Relaxed structures from a DFT study of Al on Ga's site next to Al on Ga's site in InGaZnO4 (P2/m); Ga and Zn ordered in rows

They can include metastable forms, forms that only their symmetry keeps from distorting, and reference structures, such as a clean host or a free molecule. Many lattices were held, and may come from another functional. Learned potentials proposed many of the starting structures, and made any amorphous part.

A supercell with the defect (2 Al, 22 Ga, 24 In, 96 O and 24 Zn atoms), relaxed in r2SCAN:
168
Lattice="-6.6269 -7.6318 8.5523 -6.6422 7.5823 -8.6074 -3.3892 -9.5682 -8.6349" pbc="T T T"
O -9.963 -1.947 -14.945
Ga -8.348 -2.918 -14.743
O -13.345 -5.801 -12.832
O -6.708 -5.78 -12.798
O -8.359 -2.924 -12.795
O -10.006 -0.07 -12.797
O -10 -5.774 -12.699
O -11.648 -2.919 -12.703
O -8.315 2.808 -12.689
In -11.678 -4.839 -11.708
In -8.362 -4.829 -11.673
In -10.011 -1.975 -11.671
In -6.691 -1.961 -11.66
In -8.337 0.894 -11.666
O -11.706 -6.748 -10.685
O -6.72 -3.881 -10.651
O -8.369 -1.026 -10.652
O -8.367 -6.731 -10.545
O -10.027 -3.883 -10.538
Zn -11.688 -6.723 -8.709
Zn -5.043 -6.721 -8.672
Zn -6.695 -3.863 -8.669
Zn -8.344 -1.01 -8.669
Ga -13.358 -9.616 -8.648
Ga -6.72 -9.591 -8.623
Ga -8.375 -6.732 -8.601
Ga -10.034 -3.886 -8.594
Ga -5.029 -0.996 -8.591
Ga -6.675 1.856 -8.607
O -13.382 -7.729 -8.436
O -6.756 -7.706 -8.415
O -8.413 -4.843 -8.396
O -10.058 -2.001 -8.383
O -6.706 3.739 -8.391
O -9.993 -7.649 -8.306
O -4.987 -4.783 -8.288
O -6.633 -1.924 -8.29
O -8.278 0.93 -8.299
O -11.643 -4.801 -8.244
O -13.372 -9.617 -6.489
O -6.737 -9.599 -6.462
O -15.017 -6.76 -6.493
O -8.387 -6.743 -6.466
O -9.968 -9.544 -6.369
O -10.092 -3.924 -6.427
O -3.391 -3.864 -6.439
O -11.738 -1.07 -6.43
O -5.04 -1.01 -6.438
O -6.694 1.842 -6.437
O -8.342 4.694 -6.434
O -4.97 -6.676 -6.34
O -11.606 -6.623 -6.336
O -13.181 -3.804 -6.31
O -6.624 -3.82 -6.341
O -8.277 -0.969 -6.345
O -9.921 1.883 -6.347
O -4.926 4.765 -6.305
Ga -8.349 -10.519 -6.17
Ga -10.009 -7.65 -6.17
Al -11.651 -4.8 -6.176
Zn -11.672 -10.546 -6.097
Zn -5.031 -10.52 -6.084
Zn -13.299 -7.67 -6.108
Zn -6.683 -7.663 -6.074
Ga -3.352 -7.644 -6.135
Zn -8.349 -4.799 -6.078
Ga -5.002 -4.788 -6.137
Zn -9.998 -1.971 -6.085
Ga -6.651 -1.932 -6.139
Zn -3.32 -1.919 -6.059
Ga -8.3 0.919 -6.139
Zn -6.636 3.779 -6.052
Zn -4.99 0.926 -6.045
O -11.639 -4.82 -4.292
O -13.288 -1.963 -4.294
O -8.353 -10.53 -4.226
O -9.995 -7.676 -4.227
O -5.009 -4.796 -4.195
O -6.656 -1.937 -4.197
O -8.305 0.918 -4.195
O -9.996 -13.383 -4.118
O -11.644 -10.533 -4.115
O -13.294 -7.68 -4.124
O -6.653 -7.647 -4.092
O -8.295 -4.797 -4.097
O -9.943 -1.935 -4.105
O -3.32 -1.915 -4.076
O -11.599 0.922 -4.098
O -4.966 0.943 -4.062
In -13.287 -3.866 -3.161
In -11.67 -12.449 -3.107
In -8.354 -12.435 -3.101
In -10.002 -9.579 -3.098
In -6.684 -9.568 -3.1
In -11.649 -6.714 -3.129
In -8.33 -6.714 -3.086
In -5.013 -6.702 -3.065
In -9.983 -3.862 -3.12
In -6.66 -3.846 -3.071
In -3.341 -3.834 -3.066
In -11.63 -1.008 -3.12
In -8.309 -0.991 -3.072
In -4.99 -0.978 -3.06
In -9.958 1.862 -3.07
In -6.641 1.877 -3.056
In -3.321 1.884 -3.04
O -11.694 -14.369 -2.103
O -6.707 -11.483 -2.082
O -8.351 -8.636 -2.078
O -10.01 -5.772 -2.094
O -3.37 -5.751 -2.052
O -11.658 -2.926 -2.111
O -5.015 -2.897 -2.054
O -8.355 -14.336 -1.971
O -10 -11.485 -1.969
O -11.65 -8.625 -1.981
O -13.294 -5.765 -1.999
O -8.319 -2.901 -1.958
O -9.967 -0.044 -1.955
O -6.666 -0.04 -2.049
O -5.029 -8.617 -1.932
O -6.666 -5.756 -1.943
O -1.666 -2.874 -1.944
O -3.319 -0.024 -1.928
Zn -6.681 -11.464 -0.111
Zn -8.318 -8.632 -0.097
Zn -9.979 -5.762 -0.108
Zn -3.347 -5.737 -0.067
Zn -11.628 -2.906 -0.128
Zn -4.996 -2.878 -0.072
Zn -6.65 -0.021 -0.066
Ga -8.36 -14.34 -0.027
Ga -10.008 -11.485 -0.025
Ga -5.036 -8.619 0.012
Ga -6.674 -5.759 0.002
Ga -8.324 -2.904 -0.016
Ga -1.679 -2.877 -0.001
O -8.381 -12.45 0.181
O -10.036 -9.597 0.171
O -11.689 -6.744 0.159
O -5.055 -6.737 0.205
O -6.705 -3.872 0.188
O -8.354 -1.019 0.189
O -1.713 -0.993 0.218
O -9.964 -15.273 0.261
O -8.279 -6.699 0.294
O -9.929 -3.83 0.286
O -3.286 -3.798 0.31
O -11.571 -0.978 0.287
O -4.941 -0.941 0.317
O -6.632 -9.554 0.363
O -6.688 -5.768 2.137
O -8.337 -2.913 2.142
O -9.9 -5.731 2.24
O -8.19 -8.612 2.266
O -4.925 -2.84 2.263
Al -6.634 -9.564 2.431
Ga -8.285 -6.717 2.439
Ga -9.941 -3.843 2.444
Zn -8.284 -12.392 2.488
Zn -4.988 -6.708 2.528
Zn -6.634 -3.833 2.535
Ga -3.308 -3.81 2.465
O -8.297 -6.694 4.38
In -8.291 -8.606 5.477
In -6.632 -5.734 5.522
O -6.655 -7.663 6.513
Zn -6.631 -7.639 8.497
